Relaxed structures: Fm-3m SrSe(100) on Immm Rb2PtS2(001)

5 cells of SrSe(100) on 4 of Rb2PtS2(001), with [031] along [210]; the film is strained by +4.2% and +3.9% in the plane and −1.2% along its normal. The learned potential PET-MAD placed the film on the substrate, for up to three pairs of terminations. DFT then relaxed up to 6 Å on each side of the interface, with the rest of the substrate held and the rest of the film rigid, and the same atoms of each slab alone.

The interface (20 Pt, 40 Rb, 40 S, 30 Se and 30 Sr atoms), relaxed in r2SCAN+rVV10:
160
Lattice="7.283 7.2623 0 -7.283 7.2623 0 0 0 56" pbc="T T F"
Rb -1.821 3.635 7.31
Rb 1.82 3.635 7.31
Rb -1.821 10.897 7.31
Rb 1.82 10.897 7.31
S -0.005 1.522 8.971
S -3.649 5.741 8.971
S -0.008 5.741 8.971
S 3.634 5.741 8.971
Pt -5.469 7.263 8.973
Pt -1.827 7.263 8.973
Pt 1.814 7.263 8.973
Pt 5.456 7.263 8.973
S -3.646 8.785 8.971
S -0.005 8.785 8.971
S 3.637 8.785 8.971
S -0.008 13.003 8.971
Rb -1.827 3.631 10.928
Rb 1.814 3.631 10.928
Rb -1.827 10.893 10.928
Rb 1.814 10.893 10.928
Rb -7.282 7.261 12.007
Rb -3.64 7.261 12.007
Rb 0.001 7.261 12.007
Rb 3.643 7.261 12.007
S -1.821 2.104 13.906
S 1.821 2.104 13.906
Pt -3.641 3.631 13.906
Pt 0 3.631 13.906
Pt 3.641 3.631 13.906
S -1.821 5.158 13.906
S 1.821 5.158 13.906
S -1.821 9.367 13.906
S 1.821 9.367 13.906
Pt 0 10.893 13.906
S -1.821 12.42 13.906
S 1.821 12.42 13.906
Rb 0 0 15.784
Rb -3.641 7.262 15.784
Rb 0 7.262 15.784
Rb 3.641 7.262 15.784
Rb -1.821 3.631 16.924
Rb 1.821 3.631 16.924
Rb -1.821 10.893 16.924
Rb 1.821 10.893 16.924
S 0 1.527 18.802
S -3.641 5.736 18.802
S 0 5.736 18.802
S 3.641 5.736 18.802
Pt -5.462 7.262 18.802
Pt -1.821 7.262 18.802
Pt 1.821 7.262 18.802
Pt 5.462 7.262 18.802
S -3.641 8.789 18.802
S 0 8.789 18.802
S 3.641 8.789 18.802
S 0 12.998 18.802
Rb -1.821 3.631 20.68
Rb 1.821 3.631 20.68
Rb -1.821 10.893 20.68
Rb 1.821 10.893 20.68
Rb 0 0 21.82
Rb -3.641 7.262 21.82
Rb 0 7.262 21.82
Rb 3.641 7.262 21.82
S -1.821 2.104 23.698
S 1.821 2.104 23.698
Pt -3.641 3.631 23.698
Pt 0 3.631 23.698
Pt 3.641 3.631 23.698
S -1.821 5.158 23.698
S 1.821 5.158 23.698
S -1.821 9.367 23.698
S 1.821 9.367 23.698
Pt 0 10.893 23.698
S -1.821 12.42 23.698
S 1.821 12.42 23.698
Rb 0 0.002 25.646
Rb -3.64 7.257 25.648
Rb 0.001 7.256 25.598
Rb 3.642 7.265 25.6
Rb -1.82 3.631 26.7
Rb 1.822 3.611 26.674
Rb -1.821 10.893 26.686
Rb 1.823 10.913 26.675
S 0.001 5.74 28.59
S 3.655 5.758 28.593
S -0.01 8.762 28.581
S 3.643 8.779 28.586
S 0.009 1.523 28.674
S -3.646 5.734 28.687
Pt -1.822 7.248 28.653
Pt -5.461 7.259 28.671
Pt 1.822 7.259 28.652
Pt 5.467 7.271 28.652
S -3.635 8.763 28.695
S -0.005 13.017 28.703
Rb 1.869 3.703 30.148
Rb 1.774 10.811 30.149
Rb -1.819 10.883 30.218
Rb -1.817 3.623 30.256
Sr 1.832 7.238 32.98
Se 3.329 4.282 33.146
Se 0.331 10.188 33.146
Se -1.058 5.664 33.189
Sr -2.557 8.515 33.168
Se 4.721 8.805 33.19
Sr -1.066 13.213 33.178
Se -5.452 7.232 33.261
Sr 0.382 2.788 33.423
Sr -4.003 4.415 33.427
Sr 3.319 4.343 36.244
Se 1.831 7.235 36.192
Sr 0.342 10.124 36.244
Sr -1.036 5.796 36.281
Sr -5.451 7.234 36.322
Se -2.531 8.666 36.25
Sr 4.698 8.673 36.282
Se -1.091 13.064 36.254
Se 0.384 2.872 36.352
Se -4.005 4.333 36.354
Sr 0.374 2.877 39.373
Sr -3.995 4.329 39.373
Se 3.287 4.329 39.373
Se -1.082 5.782 39.373
Se -5.452 7.234 39.373
Sr 1.831 7.234 39.373
Sr -2.539 8.687 39.373
Se 4.744 8.687 39.373
Se 0.374 10.139 39.373
Sr -1.082 13.044 39.373
Se 0.374 2.877 42.461
Se -3.995 4.329 42.461
Sr 3.287 4.329 42.461
Sr -1.082 5.782 42.461
Sr -5.452 7.234 42.461
Se 1.831 7.234 42.461
Se -2.539 8.687 42.461
Sr 4.744 8.687 42.461
Sr 0.374 10.139 42.461
Se -1.082 13.044 42.461
Se 3.285 4.331 45.54
Se -1.085 5.783 45.54
Se -5.455 7.236 45.54
Se 4.741 8.688 45.54
Se 0.371 10.141 45.54
Sr 0.382 2.883 45.565
Sr -3.988 4.335 45.565
Sr 1.839 7.24 45.565
Sr -2.531 8.693 45.565
Sr -1.075 13.05 45.565
Se 0.373 2.877 48.643
Se -3.997 4.33 48.643
Sr 3.287 4.33 48.56
Sr -1.082 5.783 48.56
Sr -5.452 7.235 48.56
Se 1.829 7.235 48.643
Se -2.54 8.687 48.643
Sr 4.744 8.688 48.56
Sr 0.374 10.14 48.56
Se -1.084 13.045 48.643

The strained slab of Fm-3m SrSe(100) alone (30 Se and 30 Sr atoms), relaxed in r2SCAN+rVV10:
60
Lattice="7.283 7.2623 0 -7.283 7.2623 0 0 0 28.8" pbc="T T F"
Se 3.287 4.327 6.675
Se -1.083 5.78 6.675
Se -5.453 7.232 6.675
Se 4.744 8.685 6.675
Se 0.374 10.137 6.675
Sr 0.375 2.874 6.758
Sr -3.995 4.326 6.758
Sr 1.831 7.231 6.758
Sr -2.538 8.684 6.758
Sr -1.082 13.041 6.758
Se 0.373 2.876 9.777
Se -3.997 4.329 9.777
Sr 3.288 4.327 9.751
Sr -1.082 5.78 9.751
Sr -5.452 7.232 9.751
Se 1.83 7.234 9.777
Se -2.54 8.686 9.777
Sr 4.744 8.685 9.751
Sr 0.375 10.137 9.751
Se -1.083 13.043 9.777
Sr 0.374 2.873 12.855
Sr -3.995 4.326 12.855
Se 3.288 4.326 12.855
Se -1.082 5.778 12.855
Se -5.452 7.231 12.855
Sr 1.831 7.231 12.855
Sr -2.539 8.683 12.855
Se 4.744 8.683 12.855
Se 0.374 10.136 12.855
Sr -1.082 13.041 12.855
Se 0.374 2.873 15.943
Se -3.995 4.326 15.943
Sr 3.288 4.326 15.943
Sr -1.082 5.778 15.943
Sr -5.452 7.231 15.943
Se 1.831 7.231 15.943
Se -2.539 8.683 15.943
Sr 4.744 8.683 15.943
Sr 0.374 10.136 15.943
Se -1.082 13.041 15.943
Sr 0.382 2.879 19.047
Sr -3.988 4.332 19.047
Se 3.285 4.327 19.022
Se -1.085 5.78 19.022
Se -5.455 7.232 19.022
Sr 1.839 7.237 19.047
Sr -2.531 8.689 19.047
Se 4.741 8.685 19.022
Se 0.371 10.137 19.022
Sr -1.075 13.047 19.047
Sr 3.287 4.327 22.042
Sr -1.082 5.78 22.042
Sr -5.452 7.232 22.042
Sr 4.744 8.684 22.042
Sr 0.374 10.137 22.042
Se 0.373 2.874 22.125
Se -3.997 4.327 22.125
Se 1.829 7.231 22.125
Se -2.54 8.684 22.125
Se -1.084 13.041 22.125
